Relaxed crystal structures

Ir2TiSi (P63/mmc), relaxed in r2SCAN:
{"group": "P6_3/mmc", "cell": {"a": 4.036, "c": 8.449}, "sites": [["Ti", "2c", "1/3", "2/3", 0.25], ["Ir", "4f", "1/3", "2/3", 0.5937], ["Si", "2a", 0, 0, 0]]}

Ir2HfSi (P63/mmc), relaxed in r2SCAN:
{"group": "P6_3/mmc", "cell": {"a": 4.108, "c": 8.732}, "sites": [["Hf", "2c", "1/3", "2/3", 0.25], ["Ir", "4f", "1/3", "2/3", 0.5898], ["Si", "2a", 0, 0, 0]]}

HfIr3Si2 (P-3m1), relaxed in r2SCAN:
{"group": "P-3m1", "cell": {"a": 4.158, "c": 5.978}, "sites": [["Hf", "1b", 0, 0, 0.5], ["Ir", "1a", 0, 0, 0], ["Ir", "2d", "1/3", "2/3", 0.7647], ["Si", "2d", "1/3", "2/3", 0.1854]]}

TaOsIrSi (P63mc), relaxed in r2SCAN:
{"group": "P6_3mc", "cell": {"a": 4.089, "c": 8.462}, "sites": [["Ta", "2b", "1/3", "2/3", 0.25], ["Ir", "2b", "1/3", "2/3", 0.5889], ["Os", "2b", "1/3", "2/3", 0.9017], ["Si", "2a", 0, 0, -0.0132]]}

TaOsIrSi (C2/m), relaxed in r2SCAN:
{"group": "C2/m", "cell": {"a": 9.269, "b": 3.738, "c": 6.781, "beta": 91.1}, "sites": [["Ta", "4i", 0.4389, 0, 0.2516], ["Os", "4i", 0.1358, 0, 0.0379], ["Ir", "4i", 0.1374, 0, 0.451], ["Si", "4i", 0.7218, 0, 0.2487]]}

TaRuIrSi (C2/m), relaxed in r2SCAN:
{"group": "C2/m", "cell": {"a": 9.316, "b": 3.677, "c": 6.79, "beta": 90.85}, "sites": [["Ta", "4i", 0.44, 0, 0.2513], ["Ru", "4i", 0.1366, 0, 0.0401], ["Ir", "4i", 0.1368, 0, 0.4511], ["Si", "4i", 0.7236, 0, 0.2462]]}

ScTaIr4Si2 (Amm2), relaxed in r2SCAN:
{"group": "Amm2", "cell": {"a": 6.853, "b": 3.681, "c": 9.478}, "sites": [["Ta", "2a", 0, 0, 0.442], ["Si", "2a", 0, 0, 0.7224], ["Ir", "4c", 0.2013, 0, 0.1375], ["Sc", "2b", 0.5, 0, 0.5562], ["Si", "2b", 0.5, 0, 0.2721], ["Ir", "4c", 0.2923, 0, 0.8617]]}

HfOsPtSi (C2/m), relaxed in r2SCAN:
{"group": "C2/m", "cell": {"a": 9.661, "b": 3.693, "c": 6.999, "beta": 91.88}, "sites": [["Hf", "4i", 0.4411, 0, 0.2468], ["Os", "4i", 0.1366, 0, 0.0403], ["Pt", "4i", 0.1384, 0, 0.45], ["Si", "4i", 0.7246, 0, 0.2389]]}

TaRuIrSi (Cmc21), relaxed in r2SCAN:
{"group": "Cmc2_1", "cell": {"a": 3.669, "b": 9.329, "c": 6.79}, "sites": [["Ta", "4a", 0, 0.4413, 0.25], ["Ru", "4a", 0, 0.1375, 0.0363], ["Ir", "4a", 0, 0.1361, 0.4472], ["Si", "4a", 0, 0.7247, 0.2423]]}

NbRuIrSi (Cmc21), relaxed in r2SCAN:
{"group": "Cmc2_1", "cell": {"a": 3.697, "b": 9.317, "c": 6.778}, "sites": [["Nb", "4a", 0, 0.4401, 0.25], ["Ru", "4a", 0, 0.137, 0.0356], ["Ir", "4a", 0, 0.1367, 0.4466], ["Si", "4a", 0, 0.7229, 0.2418]]}
